Relaxed point defects in AlInSe3 (Cc)

Each is one defect in a periodic cell, named by the atoms that it adds and removes. Nearby atoms may have rearranged, and its site needn't be the most stable one. Unless it was free, the lattice is the bulk crystal's, which may come from another functional.

In in place of one Se atom (Al10In11Se29, charge +4, atomic moments summing to 0.5 μB), loosely relaxed in r2SCAN:
50
Lattice="4.1597 7.0445 -6.2717 -12.2958 0 -0.0014 1.9882 10.5668 6.2724" pbc="T T T"
Al -8.046 7.527 -3.893
In -4.155 7.612 -3.768
Se -7.834 9.894 -3.634
Se -1.773 6.501 -3.479
Se 2.089 6.571 -3.192
Se -4.04 10.186 -3.242
In 2.183 3.878 -3.06
Se -6.209 6.289 -2.966
In 2.236 11.039 -3.005
Se -0.091 9.722 -2.894
Al -4.111 2.982 -0.911
Al -9.695 6.265 -0.896
Al 2.013 13.66 -0.865
In -1.671 6.595 -0.819
Al -4.041 10.131 -0.836
Se -3.859 14.722 -0.581
Se -9.895 4.009 -0.355
In -6.166 13.505 -0.422
Se 3.945 15.027 -0.442
In -0.157 10.49 -0.331
Se 2.309 11.362 -0.303
In -0.031 2.92 -0.167
In -6.067 6.516 -0.161
Se -6.263 10.856 -0.228
Se -8.4 0.792 -0.113
Se -6.172 3.838 -0.052
Se -0.039 0.281 -0.046
Se -3.802 7.905 -0.005
Se -2.416 11.649 0.006
Se -0.057 14.578 -0.047
Se -8.357 7.874 0.058
Se -2.32 4.165 0.214
Al -6.2 11.102 2.192
Se 0.1 9.856 2.301
Al -6.041 4.015 2.379
Se -5.909 13.474 2.413
Al 0.066 14.693 2.371
Se -5.909 6.379 2.639
In -2.124 11.183 2.781
In -8.252 7.553 2.916
Se -10.531 6.259 2.995
Se -2.179 6.632 2.978
Se -4.352 9.785 2.968
Se -8.314 10.252 2.965
Se -2.11 13.864 2.985
Se 1.824 13.352 3.265
Al -0.054 7.726 3.371
Al -8.25 10.01 5.374
In -4.23 10.087 5.553
Se -1.884 11.196 5.664

In in place of one Se atom (Al10In11Se29, charge -2, atomic moments summing to 0.5 μB), loosely relaxed in r2SCAN:
50
Lattice="4.1597 7.0445 -6.2717 -12.2958 0 -0.0014 1.9882 10.5668 6.2724" pbc="T T T"
Al -8.173 7.468 -3.938
Se 4.355 9.843 -3.673
In -4.149 7.66 -3.558
In 2.012 3.972 -3.376
Se -1.662 6.255 -3.403
In 2.043 11.039 -3.362
Se 1.946 6.67 -3.243
Se -4.137 10.747 -3.177
Se -6.49 6.089 -3.074
Se -0.267 9.835 -3.025
Al -4.085 10.19 -0.876
Al -4.033 2.939 -0.804
Al 2.031 6.477 -0.824
Se -3.908 7.821 -0.765
Al 2.082 13.512 -0.781
Se 2.297 11.147 -0.557
Se -10.07 4.111 -0.508
Se -3.84 14.851 -0.543
In -6.202 6.518 -0.416
In -0.114 2.932 -0.245
In -0.086 10.079 -0.233
In -6.125 13.591 -0.226
Se -0.171 0.27 -0.108
In -8.339 1.201 -0.091
Se -6.2 3.785 -0.056
Se -0.09 7.367 -0.09
Se -6.263 10.911 -0.146
Se 0.009 14.416 -0.074
Se -2.316 4.31 0.117
Se -8.483 7.731 0.068
Se -2.309 11.429 0.111
Se 3.863 14.804 0.116
In 0.099 17.242 0.085
Al -0.006 7.614 2.323
Al -6.184 11.023 2.277
Al 0.075 14.578 2.342
Al -6.133 4.21 2.369
Se -5.8 6.568 2.453
Se 0.153 9.965 2.566
Se -5.957 13.371 2.66
In -8.205 7.505 2.922
Se -8.381 10.184 2.86
In -2.22 11.09 2.897
Se -2.11 6.691 3.058
Se -4.408 9.747 3.129
Se -2.11 13.77 3.053
Se -10.541 6.344 3.229
Se 1.792 13.175 3.229
Al -8.289 10.183 5.309
Se -1.672 11.184 5.678
